Relaxed structures from a DFT study of these cases:
- bis(diethylamino)silane adsorbed on amorphous SiO2 with 4.1 OH per nm²
- the reaction O-H* + SiH2(NEt2)2 → O-SiH2(NEt2)* + HNEt2 (SiH2(NEt2)2 = bis(diethylamino)silane) on amorphous SiO2 with 4.1 OH per nm²
- the reaction O-H* + SiH2(NEt2)2 → O-SiH(NEt2)2* + H2 (SiH2(NEt2)2 = bis(diethylamino)silane) on amorphous SiO2 with 4.1 OH per nm²

They can include metastable forms and reference structures, such as a clean host or a free molecule. Learned potentials proposed many of the starting structures, and made any amorphous part.

A slab (C8H34N2O60Si30), relaxed in r2SCAN+rVV10 with the first 34 atoms held:
134
Lattice="12.0481 0 0 -0.1842 12.0409 0 0 0 32.5" pbc="T T F"
H 6.495 8.504 6
H 1.397 2.37 6.221
H 5.891 4.253 6.189
H 11.44 11.547 6.236
O 0.269 11.59 6.618
O 0.771 2.226 6.933
O 8.161 3.645 7.092
H 10.634 4.226 7.212
Si 6.606 3.958 7.436
Si 6.571 8.685 7.449
Si 0.771 0.764 7.654
O 7.192 10.182 7.744
H 2.94 4.14 7.884
Si 9.444 3.98 8.027
O 5.941 2.668 8.148
O 7.549 7.546 8.092
O 5.076 8.57 8.086
O 2.237 0.405 8.21
O 6.488 5.182 8.481
O 9.145 0.083 8.704
O 11.695 0.874 8.784
O 9.067 5.368 8.81
O 3.884 10.753 8.875
O 9.703 2.679 8.951
Si 7.654 6.183 8.968
Si 7.948 10.878 9
Si 3.326 0.06 9.346
Si 10.2 1.178 9.301
Si 4.285 9.267 9.312
O 8.806 9.659 9.647
O 2.968 8.441 9.835
O 6.863 11.426 10.101
O 5.329 9.28 10.562
O 2.308 11.819 10.685
Si 3.013 4.296 9.332
O 3.019 5.892 9.459
O 4.473 1.162 9.661
Si 5.366 2.514 9.669
O 4.381 3.743 9.99
O 1.802 3.605 10.163
O 7.322 6.42 10.536
Si 2.85 7.02 10.572
O 6.536 2.625 10.802
O 10.357 1.098 10.903
Si 9.204 9.468 11.209
O 1.405 6.784 11.274
O 10.697 9.988 11.46
O 11.736 3.273 11.581
O 4.133 7.03 11.58
Si 1.304 3.32 11.682
O 9.005 7.958 11.715
Si 7.116 11.488 11.703
O 9.051 3.176 11.792
Si 10.459 2.353 11.933
Si 4.966 8.399 11.91
O 7.971 0.861 12.03
Si 7.613 2.433 12.003
Si 7.662 7.078 11.967
Si 2.016 0.292 12.14
O 8.187 10.358 12.099
O 1.967 1.925 12.22
O 0.336 11.8 12.366
O 6.41 7.989 12.495
O 1.703 4.585 12.653
Si 1.179 6.133 12.749
O 5.879 11.323 12.734
O 3.979 9.265 12.848
Si 11.434 10.574 12.772
O 7.953 6.037 13.163
O 0.262 9.33 13.315
O 2.776 11.637 13.266
O 10.725 1.799 13.42
O 11.727 6.161 13.37
O 7.111 2.754 13.509
O 1.976 7.198 13.701
O 10.338 11.187 13.818
Si 3.381 10.289 13.949
Si 1.183 8.482 14.344
Si 5.967 11.273 14.384
Si 10.286 0.637 14.457
H 8.018 10.374 14.498
Si 8.288 6.419 14.72
O 9.723 7.192 14.74
O 8.739 0.948 14.798
Si 7.379 1.855 14.861
Si 11.225 6.628 14.871
O 2.294 9.517 14.878
O 7.137 10.252 14.871
O 4.582 10.677 14.941
O 6.225 0.727 14.963
H 1.365 2.915 15.192
H 7.022 8.238 15.168
H 2.592 4.971 15.325
O 7.132 7.304 15.4
O 0.162 7.821 15.415
O 8.472 5.05 15.587
O 11.2 0.616 15.785
H 9.381 4.937 15.922
O 11.215 5.394 15.912
H 7.613 3.693 16.05
H 3.794 2.195 16.154
O 7.292 2.774 16.165
H 0.039 5.111 16.35
H 4.681 5.802 16.328
H 2.289 6.395 16.298
H 3.617 0.478 16.395
H 11.197 1.381 16.37
C 2.581 5.343 16.353
Si 1.26 2.917 16.672
C 3.553 1.441 16.912
C 3.979 5.241 16.947
H 4.325 4.207 16.996
H 0.889 11.243 16.963
N 1.523 4.601 17.069
H 11.918 2.707 17.175
N 2.183 1.681 17.375
H 5.591 1.428 17.61
H 2.48 10.964 17.686
C 1.473 11.335 17.881
C 4.586 1.491 18.027
H 4.025 5.661 17.953
H 0.237 6.765 18.167
C 1.667 0.739 18.364
H 1.958 7.052 18.433
C 1.384 4.953 18.496
H 0.647 1.043 18.614
H 4.508 2.424 18.589
H 1.026 10.691 18.641
H 4.456 0.663 18.726
C 1.112 6.431 18.727
H 0.55 4.364 18.891
H 2.275 4.643 19.056
H 2.245 0.814 19.294
H 0.927 6.608 19.788

A slab (C8H34N2O60Si30), relaxed in r2SCAN+rVV10 with the first 34 atoms held:
134
Lattice="12.0481 0 0 -0.1842 12.0409 0 0 0 32.5" pbc="T T F"
H 6.495 8.504 6
H 1.397 2.37 6.221
H 5.891 4.253 6.189
H 11.44 11.547 6.236
O 0.269 11.59 6.618
O 0.771 2.226 6.933
O 8.161 3.645 7.092
H 10.634 4.226 7.212
Si 6.606 3.958 7.436
Si 6.571 8.685 7.449
Si 0.771 0.764 7.654
O 7.192 10.182 7.744
H 2.94 4.14 7.884
Si 9.444 3.98 8.027
O 5.941 2.668 8.148
O 7.549 7.546 8.092
O 5.076 8.57 8.086
O 2.237 0.405 8.21
O 6.488 5.182 8.481
O 9.145 0.083 8.704
O 11.695 0.874 8.784
O 9.067 5.368 8.81
O 3.884 10.753 8.875
O 9.703 2.679 8.951
Si 7.654 6.183 8.968
Si 7.948 10.878 9
Si 3.326 0.06 9.346
Si 10.2 1.178 9.301
Si 4.285 9.267 9.312
O 8.806 9.659 9.647
O 2.968 8.441 9.835
O 6.863 11.426 10.101
O 5.329 9.28 10.562
O 2.308 11.819 10.685
Si 3.013 4.291 9.331
O 2.991 5.887 9.465
O 4.469 1.167 9.662
Si 5.367 2.517 9.671
O 4.388 3.753 9.988
O 1.813 3.573 10.154
O 7.322 6.411 10.538
Si 2.84 7.021 10.574
O 6.528 2.621 10.815
O 10.361 1.094 10.901
Si 9.204 9.469 11.212
O 1.404 6.788 11.294
O 10.694 9.985 11.492
O 11.735 3.274 11.554
O 4.135 7.03 11.563
Si 1.303 3.305 11.671
O 9.007 7.954 11.704
Si 7.117 11.487 11.705
O 9.05 3.18 11.769
Si 10.458 2.36 11.916
Si 4.966 8.396 11.906
O 7.984 0.857 12.021
Si 7.622 2.426 12.003
Si 7.662 7.08 11.963
Si 2.018 0.278 12.145
O 8.182 10.353 12.1
O 1.955 1.911 12.228
O 0.346 11.772 12.388
O 6.411 7.991 12.486
O 1.7 4.57 12.636
O 5.88 11.34 12.739
Si 1.185 6.116 12.764
Si 11.434 10.558 12.809
O 3.981 9.254 12.851
O 7.951 6.058 13.176
O 2.788 11.627 13.265
O 10.723 1.822 13.407
H 3.992 5.36 13.407
O 11.731 6.13 13.391
O 0.239 9.301 13.363
O 7.156 2.738 13.522
H 5.593 4.638 13.579
O 1.981 7.179 13.716
O 10.357 11.196 13.862
Si 3.39 10.279 13.953
C 4.758 5.081 14.124
Si 1.189 8.455 14.372
Si 5.972 11.289 14.39
Si 10.328 0.667 14.467
H 3.891 3.18 14.61
H 5.122 5.991 14.604
H 8.052 10.471 14.583
Si 8.254 6.499 14.726
O 9.721 7.216 14.731
O 8.771 0.912 14.812
Si 7.424 1.842 14.88
Si 11.207 6.623 14.87
O 2.3 9.505 14.88
O 7.153 10.276 14.872
O 4.593 10.675 14.939
O 6.246 0.737 14.98
C 4.228 4.083 15.136
H 7.074 8.399 15.126
H 1.2 2.884 15.199
O 7.134 7.457 15.354
O 0.178 7.768 15.444
O 8.35 5.16 15.65
H 1.94 0.714 15.737
O 11.282 0.739 15.766
H 5.04 3.758 15.798
N 3.096 4.586 15.927
O 11.078 5.375 15.904
H 3.431 6.656 15.876
H 11.674 1.579 16.02
H 7.609 3.718 16.032
H 9.249 5.013 15.993
O 7.387 2.774 16.174
H 11.858 5.003 16.349
Si 1.924 3.435 16.384
H 3.518 0.453 16.46
C 3.314 5.857 16.617
C 2.475 0.705 16.69
H 5.449 5.713 17.025
H 1.732 10.708 17.089
H 0.972 4.257 17.212
H 2.402 6.09 17.175
N 2.392 2.05 17.258
C 4.511 5.87 17.56
C 1.696 11.675 17.592
H 5.072 2.487 17.747
H 0.656 11.902 17.832
H 4.582 6.837 18.059
H 4.731 0.858 18.327
H 4.42 5.095 18.325
C 4.553 1.918 18.52
C 3.064 2.24 18.543
H 2.254 11.578 18.525
H 2.923 3.285 18.84
H 2.564 1.642 19.313
H 5.005 2.155 19.485

A slab (C8H34N2O60Si30), relaxed in r2SCAN+rVV10 with the first 34 atoms held:
134
Lattice="12.0481 0 0 -0.1842 12.0409 0 0 0 32.5" pbc="T T F"
H 6.495 8.504 6
H 1.397 2.37 6.221
H 5.891 4.253 6.189
H 11.44 11.547 6.236
O 0.269 11.59 6.618
O 0.771 2.226 6.933
O 8.161 3.645 7.092
H 10.634 4.226 7.212
Si 6.606 3.958 7.436
Si 6.571 8.685 7.449
Si 0.771 0.764 7.654
O 7.192 10.182 7.744
H 2.94 4.14 7.884
Si 9.444 3.98 8.027
O 5.941 2.668 8.148
O 7.549 7.546 8.092
O 5.076 8.57 8.086
O 2.237 0.405 8.21
O 6.488 5.182 8.481
O 9.145 0.083 8.704
O 11.695 0.874 8.784
O 9.067 5.368 8.81
O 3.884 10.753 8.875
O 9.703 2.679 8.951
Si 7.654 6.183 8.968
Si 7.948 10.878 9
Si 3.326 0.06 9.346
Si 10.2 1.178 9.301
Si 4.285 9.267 9.312
O 8.806 9.659 9.647
O 2.968 8.441 9.835
O 6.863 11.426 10.101
O 5.329 9.28 10.562
O 2.308 11.819 10.685
Si 3.007 4.294 9.334
O 3.002 5.89 9.468
O 4.472 1.164 9.663
Si 5.367 2.517 9.67
O 4.377 3.744 9.989
O 1.797 3.599 10.165
O 7.324 6.422 10.536
Si 2.846 7.023 10.578
O 6.537 2.637 10.801
O 10.359 1.095 10.903
Si 9.208 9.471 11.208
O 1.404 6.797 11.293
O 10.703 9.992 11.452
O 11.737 3.262 11.6
O 4.133 7.03 11.58
Si 1.304 3.319 11.687
O 9.009 7.96 11.714
Si 7.118 11.488 11.703
O 9.057 3.169 11.807
Si 10.461 2.337 11.949
Si 4.967 8.398 11.909
O 7.968 0.864 12.014
Si 7.613 2.435 12.005
Si 7.666 7.081 11.966
Si 2.022 0.296 12.139
O 8.194 10.362 12.099
O 1.977 1.929 12.228
O 0.343 11.806 12.371
O 6.412 7.99 12.494
O 1.704 4.589 12.652
O 5.884 11.318 12.737
Si 1.183 6.138 12.765
O 3.976 9.263 12.845
Si 11.442 10.573 12.764
O 7.957 6.04 13.162
O 0.283 9.328 13.288
O 2.787 11.644 13.262
O 10.73 1.772 13.431
O 11.736 6.162 13.403
O 7.105 2.747 13.51
O 1.985 7.2 13.719
O 10.36 11.174 13.826
Si 3.389 10.293 13.943
Si 1.192 8.495 14.34
Si 5.97 11.273 14.387
Si 10.273 0.623 14.479
H 8.024 10.391 14.534
Si 8.288 6.424 14.72
O 9.717 7.213 14.737
O 8.707 0.894 14.754
Si 7.377 1.84 14.858
Si 11.222 6.667 14.888
O 2.292 9.538 14.877
O 7.135 10.25 14.881
O 4.585 10.672 14.941
O 6.204 0.73 14.962
H 2.342 4.671 15.111
H 0.77 2.921 15.154
H 7.021 8.24 15.171
O 7.128 7.304 15.398
O 0.16 7.864 15.417
O 8.477 5.053 15.58
H 2.996 1.564 15.689
H 4.678 5.185 15.751
O 11.009 0.697 15.898
H 9.374 4.948 15.946
H 7.632 3.673 16.05
O 11.201 5.47 15.972
H 11.975 0.686 16.056
C 2.57 5.008 16.125
H 2.448 6.095 16.126
O 7.316 2.754 16.165
H 2.563 11.96 16.229
H 4.209 3.594 16.354
C 4.016 4.664 16.447
H 0.012 5.165 16.386
C 2.78 0.956 16.575
Si 0.81 2.891 16.636
N 1.55 4.423 17.011
H 4.866 0.966 17.114
N 1.452 1.345 17.075
H 11.555 2.954 17.329
H 0.145 10.891 17.389
H 4.299 4.975 17.455
C 3.9 1.108 17.596
H 3.887 2.103 18.047
H 1.801 10.781 17.998
H 0.715 6.748 18.178
H 2.481 6.812 18.249
C 0.814 11.202 18.193
C 1.038 0.678 18.319
H 3.812 0.373 18.397
C 1.65 4.807 18.427
H 0.04 1.047 18.566
C 1.598 6.311 18.649
H 0.811 4.334 18.949
H 2.565 4.399 18.877
H 1.698 0.959 19.149
H 0.446 10.766 19.123
H 1.556 6.524 19.718

A slab (C8H34N2O60Si30), relaxed in r2SCAN+rVV10 with the first 34 atoms held:
134
Lattice="12.0481 0 0 -0.1842 12.0409 0 0 0 32.5" pbc="T T F"
H 6.495 8.504 6
H 1.397 2.37 6.221
H 5.891 4.253 6.189
H 11.44 11.547 6.236
O 0.269 11.59 6.618
O 0.771 2.226 6.933
O 8.161 3.645 7.092
H 10.634 4.226 7.212
Si 6.606 3.958 7.436
Si 6.571 8.685 7.449
Si 0.771 0.764 7.654
O 7.192 10.182 7.744
H 2.94 4.14 7.884
Si 9.444 3.98 8.027
O 5.941 2.668 8.148
O 7.549 7.546 8.092
O 5.076 8.57 8.086
O 2.237 0.405 8.21
O 6.488 5.182 8.481
O 9.145 0.083 8.704
O 11.695 0.874 8.784
O 9.067 5.368 8.81
O 3.884 10.753 8.875
O 9.703 2.679 8.951
Si 7.654 6.183 8.968
Si 7.948 10.878 9
Si 3.326 0.06 9.346
Si 10.2 1.178 9.301
Si 4.285 9.267 9.312
O 8.806 9.659 9.647
O 2.968 8.441 9.835
O 6.863 11.426 10.101
O 5.329 9.28 10.562
O 2.308 11.819 10.685
Si 3.007 4.294 9.33
O 2.988 5.888 9.476
O 4.471 1.165 9.662
Si 5.363 2.518 9.671
O 4.378 3.748 9.987
O 1.796 3.576 10.138
O 7.324 6.416 10.538
Si 2.84 7.026 10.582
O 6.521 2.63 10.818
O 10.351 1.088 10.901
Si 9.201 9.472 11.213
O 1.397 6.813 11.296
O 11.721 3.269 11.549
O 10.691 9.992 11.483
O 4.13 7.032 11.58
Si 1.287 3.312 11.654
O 9.003 7.959 11.714
Si 7.112 11.49 11.706
O 9.044 3.179 11.772
Si 10.448 2.352 11.918
Si 4.963 8.4 11.911
O 7.968 0.863 12.026
Si 7.612 2.435 12.008
Si 7.659 7.081 11.967
Si 2.018 0.29 12.139
O 8.187 10.363 12.102
O 1.95 1.924 12.213
O 0.347 11.781 12.374
O 6.408 7.994 12.491
O 1.676 4.583 12.613
O 5.878 11.331 12.74
Si 1.173 6.129 12.758
Si 11.445 10.56 12.793
O 3.979 9.264 12.852
O 7.943 6.053 13.177
O 0.25 9.298 13.329
O 2.789 11.641 13.255
O 10.716 1.809 13.407
O 11.719 6.148 13.384
O 7.157 2.751 13.529
H 4.084 3.885 13.645
O 1.974 7.175 13.729
Si 3.383 10.295 13.948
O 10.39 11.194 13.868
H 5.557 4.746 14.062
H 4 5.587 14.129
C 4.502 4.636 14.319
Si 1.186 8.467 14.362
Si 5.962 11.289 14.392
Si 10.317 0.656 14.468
H 2.165 3.158 14.584
H 8.031 10.446 14.593
Si 8.256 6.473 14.731
O 9.717 7.199 14.744
O 8.758 0.899 14.801
Si 7.421 1.841 14.875
Si 11.214 6.632 14.873
O 2.286 9.525 14.867
O 7.129 10.264 14.883
O 4.577 10.691 14.943
O 6.239 0.742 14.968
H 7.032 8.34 15.135
O 7.122 7.405 15.378
O 0.165 7.798 15.436
O 8.383 5.125 15.639
H 1.961 0.92 15.675
H 3.645 1.453 15.655
C 2.182 3.069 15.673
O 11.247 0.737 15.787
C 4.361 4.24 15.781
O 11.161 5.376 15.909
H 1.143 3.201 16.001
H 4.883 3.293 15.965
H 9.277 4.997 15.998
C 2.656 1.67 16.061
H 7.616 3.699 16.052
O 7.418 2.75 16.187
N 2.97 4.163 16.236
H 11.107 1.452 16.41
H 4.864 4.992 16.395
H 2.877 7.091 16.406
H 11.915 5.217 16.501
H 2.705 1.558 17.147
H 4.309 7.755 17.154
C 3.303 7.375 17.375
H 2.456 9.369 17.411
H 1.058 4.963 17.684
Si 2.551 4.758 17.793
C 2.459 8.466 18.023
H 6.096 6.707 18.099
H 1.428 8.129 18.147
N 3.4 6.171 18.198
H 5.942 5.003 18.537
H 2.753 3.831 18.944
C 5.795 6.024 18.896
H 2.849 8.731 19.006
C 4.343 6.247 19.31
H 6.464 6.184 19.744
H 4.243 7.224 19.796
H 4.06 5.504 20.059

A slab (C8H34N2O60Si30), relaxed in r2SCAN+rVV10 with the first 34 atoms held:
134
Lattice="12.0481 0 0 -0.1842 12.0409 0 0 0 32.5" pbc="T T F"
H 6.495 8.504 6
H 1.397 2.37 6.221
H 5.891 4.253 6.189
H 11.44 11.547 6.236
O 0.269 11.59 6.618
O 0.771 2.226 6.933
O 8.161 3.645 7.092
H 10.634 4.226 7.212
Si 6.606 3.958 7.436
Si 6.571 8.685 7.449
Si 0.771 0.764 7.654
O 7.192 10.182 7.744
H 2.94 4.14 7.884
Si 9.444 3.98 8.027
O 5.941 2.668 8.148
O 7.549 7.546 8.092
O 5.076 8.57 8.086
O 2.237 0.405 8.21
O 6.488 5.182 8.481
O 9.145 0.083 8.704
O 11.695 0.874 8.784
O 9.067 5.368 8.81
O 3.884 10.753 8.875
O 9.703 2.679 8.951
Si 7.654 6.183 8.968
Si 7.948 10.878 9
Si 3.326 0.06 9.346
Si 10.2 1.178 9.301
Si 4.285 9.267 9.312
O 8.806 9.659 9.647
O 2.968 8.441 9.835
O 6.863 11.426 10.101
O 5.329 9.28 10.562
O 2.308 11.819 10.685
Si 3.011 4.3 9.326
O 3.02 5.896 9.456
O 4.472 1.163 9.662
Si 5.364 2.517 9.67
O 4.373 3.742 9.99
O 1.789 3.615 10.144
O 7.325 6.416 10.539
Si 2.85 7.021 10.571
O 6.524 2.639 10.812
O 10.355 1.093 10.902
Si 9.197 9.478 11.216
O 1.405 6.783 11.275
O 10.684 10.001 11.497
O 11.721 3.276 11.557
O 4.131 7.03 11.58
Si 1.286 3.317 11.656
O 9.005 7.963 11.71
Si 7.109 11.494 11.707
O 9.048 3.18 11.783
Si 10.452 2.351 11.928
Si 4.963 8.4 11.91
O 7.967 0.869 12.011
Si 7.612 2.438 12.004
Si 7.661 7.087 11.965
Si 2.008 0.288 12.133
O 8.177 10.362 12.104
O 1.951 1.921 12.183
O 0.333 11.795 12.366
O 6.408 7.997 12.487
O 1.682 4.572 12.642
Si 1.173 6.124 12.743
O 5.871 11.346 12.742
Si 11.433 10.578 12.806
O 3.978 9.264 12.851
O 7.949 6.071 13.184
O 0.257 9.321 13.334
O 2.759 11.63 13.266
O 10.731 1.815 13.418
O 11.711 6.15 13.353
O 7.138 2.752 13.521
H 4.061 4.803 13.675
O 1.966 7.177 13.709
Si 3.373 10.284 13.949
O 10.399 11.214 13.892
H 5.745 4.961 14.171
Si 1.177 8.463 14.357
Si 5.949 11.309 14.394
Si 10.319 0.683 14.507
C 4.713 5.049 14.515
H 2.648 2.073 14.656
Si 8.236 6.513 14.737
H 8.026 10.522 14.668
O 8.731 0.871 14.754
H 4.54 6.092 14.792
Si 11.186 6.632 14.836
O 9.703 7.238 14.753
Si 7.42 1.841 14.867
O 2.293 9.5 14.882
O 7.117 10.29 14.894
O 4.563 10.702 14.94
O 6.216 0.761 14.975
H 7.049 8.407 15.13
H 0.725 3.475 15.319
H 4.704 3.077 15.37
O 7.11 7.466 15.36
O 0.15 7.781 15.415
Si 2.024 2.854 15.738
C 4.47 4.099 15.679
H 11.732 4.631 15.73
O 8.336 5.175 15.662
O 11.091 5.351 15.841
O 11.077 0.872 15.894
H 9.251 4.996 15.943
H 7.624 3.71 16.035
H 2.483 6.123 15.991
H 12.03 1.099 16.065
H 2.84 0.264 16.168
O 7.433 2.759 16.169
N 3.09 4.105 16.172
H 5.156 4.321 16.502
C 2.615 5.355 16.765
N 1.476 1.66 16.881
H 0.61 11.057 17.003
C 2.365 0.506 17.122
H 1.622 5.174 17.191
H 4.478 6.246 17.442
H 2.134 10.478 17.688
C 1.447 11.325 17.65
H 3.18 0.776 17.806
H 0.142 2.999 17.753
C 3.524 5.913 17.851
C 0.751 2.145 18.071
H 3.047 6.774 18.322
H 0.038 1.379 18.39
H 3.726 5.167 18.623
H 1.059 11.486 18.657
H 2.393 3.28 18.916
C 1.644 2.552 19.234
H 2.168 1.695 19.658
H 1.043 2.998 20.028

A slab (C8H34N2O60Si30), relaxed in r2SCAN+rVV10 with the first 34 atoms held:
134
Lattice="12.0481 0 0 -0.1842 12.0409 0 0 0 32.5" pbc="T T F"
H 6.495 8.504 6
H 1.397 2.37 6.221
H 5.891 4.253 6.189
H 11.44 11.547 6.236
O 0.269 11.59 6.618
O 0.771 2.226 6.933
O 8.161 3.645 7.092
H 10.634 4.226 7.212
Si 6.606 3.958 7.436
Si 6.571 8.685 7.449
Si 0.771 0.764 7.654
O 7.192 10.182 7.744
H 2.94 4.14 7.884
Si 9.444 3.98 8.027
O 5.941 2.668 8.148
O 7.549 7.546 8.092
O 5.076 8.57 8.086
O 2.237 0.405 8.21
O 6.488 5.182 8.481
O 9.145 0.083 8.704
O 11.695 0.874 8.784
O 9.067 5.368 8.81
O 3.884 10.753 8.875
O 9.703 2.679 8.951
Si 7.654 6.183 8.968
Si 7.948 10.878 9
Si 3.326 0.06 9.346
Si 10.2 1.178 9.301
Si 4.285 9.267 9.312
O 8.806 9.659 9.647
O 2.968 8.441 9.835
O 6.863 11.426 10.101
O 5.329 9.28 10.562
O 2.308 11.819 10.685
Si 3.011 4.297 9.329
O 3.007 5.892 9.463
O 4.473 1.164 9.661
Si 5.365 2.516 9.67
O 4.379 3.746 9.991
O 1.795 3.597 10.144
O 7.324 6.414 10.538
Si 2.846 7.022 10.575
O 6.528 2.627 10.812
O 10.354 1.091 10.902
Si 9.202 9.473 11.213
O 1.407 6.788 11.29
O 10.692 9.99 11.486
O 11.73 3.268 11.561
O 4.134 7.034 11.574
Si 1.297 3.31 11.661
O 9.006 7.959 11.71
Si 7.112 11.49 11.704
O 9.05 3.177 11.78
Si 10.456 2.351 11.925
Si 4.964 8.402 11.911
O 7.973 0.862 12.029
Si 7.616 2.433 12.005
Si 7.66 7.084 11.964
Si 2.015 0.284 12.14
O 8.183 10.36 12.102
O 1.963 1.917 12.191
O 0.34 11.786 12.376
O 6.411 7.998 12.488
O 1.692 4.569 12.636
O 5.873 11.338 12.735
Si 1.181 6.116 12.757
Si 11.438 10.565 12.798
O 3.982 9.261 12.857
O 7.946 6.063 13.178
O 0.25 9.309 13.343
O 2.775 11.629 13.265
O 10.724 1.811 13.417
O 11.721 6.134 13.373
O 7.14 2.754 13.519
H 5.476 4.805 13.54
O 1.971 7.173 13.721
H 3.939 5.643 13.776
O 10.365 11.195 13.859
Si 3.379 10.284 13.956
H 3.828 3.116 14.105
C 4.714 5.066 14.276
Si 1.182 8.458 14.366
Si 5.959 11.295 14.386
Si 10.313 0.655 14.474
H 8.026 10.435 14.533
Si 8.242 6.499 14.732
O 9.708 7.222 14.745
O 8.758 0.929 14.809
H 1.907 1.946 14.835
Si 7.409 1.854 14.873
C 4.153 3.799 14.896
Si 11.195 6.627 14.852
O 2.294 9.501 14.881
O 7.136 10.278 14.871
O 4.576 10.697 14.944
O 6.236 0.745 14.97
H 5.182 5.714 15.02
H 7.046 8.389 15.134
H 4.953 3.287 15.444
O 7.119 7.449 15.365
O 0.158 7.777 15.426
O 8.345 5.158 15.652
O 11.246 0.688 15.79
N 2.997 4.033 15.772
O 11.079 5.37 15.878
H 7.591 3.723 16.038
H 11.803 4.731 15.972
H 9.256 4.998 15.957
Si 1.882 2.771 16.062
O 7.375 2.777 16.175
H 11.269 1.472 16.343
H 0.515 3.364 16.268
H 3.321 6.027 16.348
H 3.753 1.01 16.602
C 3.189 5.043 16.814
H 1.882 11.192 16.971
H 5.307 4.767 17.227
H 2.259 5.104 17.394
C 3.188 0.91 17.537
N 2.045 1.822 17.469
H 3.485 10.851 17.638
C 2.608 11.494 17.728
C 4.353 4.758 17.756
H 4.239 3.778 18.225
H 3.883 1.216 18.33
H 0.321 2.519 18.377
H 4.402 5.516 18.54
C 1.14 1.83 18.607
H 0.682 0.841 18.737
H 2.166 11.321 18.711
H 2.227 3.259 19.818
C 1.794 2.262 19.914
H 2.588 1.575 20.211
H 1.057 2.28 20.719

A slab (H12O60Si29), relaxed in r2SCAN+rVV10 with the first 34 atoms held:
101
Lattice="12.0481 0 0 -0.1842 12.0409 0 0 0 32.5" pbc="T T F"
H 6.495 8.504 6
H 1.397 2.37 6.221
H 5.891 4.253 6.189
H 11.44 11.547 6.236
O 0.269 11.59 6.618
O 0.771 2.226 6.933
O 8.161 3.645 7.092
H 10.634 4.226 7.212
Si 6.606 3.958 7.436
Si 6.571 8.685 7.449
Si 0.771 0.764 7.654
O 7.192 10.182 7.744
H 2.94 4.14 7.884
Si 9.444 3.98 8.027
O 5.941 2.668 8.148
O 7.549 7.546 8.092
O 5.076 8.57 8.086
O 2.237 0.405 8.21
O 6.488 5.182 8.481
O 9.145 0.083 8.704
O 11.695 0.874 8.784
O 9.067 5.368 8.81
O 3.884 10.753 8.875
O 9.703 2.679 8.951
Si 7.654 6.183 8.968
Si 7.948 10.878 9
Si 3.326 0.06 9.346
Si 10.2 1.178 9.301
Si 4.285 9.267 9.312
O 8.806 9.659 9.647
O 2.968 8.441 9.835
O 6.863 11.426 10.101
O 5.329 9.28 10.562
O 2.308 11.819 10.685
Si 3.016 4.295 9.329
O 3.014 5.892 9.454
O 4.471 1.164 9.661
Si 5.367 2.515 9.67
O 4.384 3.747 9.988
O 1.807 3.597 10.158
O 7.323 6.421 10.536
Si 2.854 7.018 10.569
O 6.531 2.627 10.808
O 10.352 1.096 10.903
Si 9.197 9.474 11.215
O 1.411 6.781 11.276
O 10.684 9.995 11.498
O 11.73 3.278 11.552
O 4.137 7.026 11.573
Si 1.298 3.309 11.671
O 9.001 7.962 11.717
Si 7.107 11.492 11.704
O 9.044 3.181 11.782
Si 10.453 2.363 11.917
Si 4.961 8.4 11.91
O 7.964 0.864 12.03
Si 7.608 2.436 12.011
Si 7.655 7.083 11.966
Si 2.013 0.28 12.143
O 8.182 10.365 12.104
O 1.948 1.913 12.218
O 0.339 11.777 12.376
O 6.407 7.998 12.49
O 1.692 4.568 12.651
Si 1.182 6.119 12.743
O 5.865 11.32 12.724
O 3.963 9.254 12.845
Si 11.43 10.569 12.811
O 7.941 6.05 13.168
O 11.718 6.141 13.348
O 2.77 11.623 13.268
O 10.731 1.826 13.406
O 0.229 9.305 13.36
O 7.127 2.757 13.522
O 1.969 7.169 13.715
O 10.372 11.212 13.885
Si 3.373 10.275 13.955
Si 1.177 8.45 14.365
H 8.008 10.39 14.441
Si 5.956 11.273 14.377
Si 10.305 0.693 14.469
Si 8.239 6.454 14.728
O 8.745 0.931 14.793
Si 11.2 6.605 14.837
O 9.706 7.179 14.756
O 7.143 10.261 14.849
Si 7.385 1.846 14.872
O 2.282 9.499 14.881
O 4.578 10.667 14.937
O 6.226 0.724 14.95
H 7.03 8.331 15.138
O 7.114 7.393 15.37
O 0.157 7.755 15.424
O 8.351 5.1 15.623
O 11.251 0.944 15.759
O 11.114 5.321 15.841
H 9.254 4.921 15.931
H 11.872 4.753 15.991
H 7.541 3.691 16.069
O 7.318 2.747 16.184
H 11.234 0.315 16.48
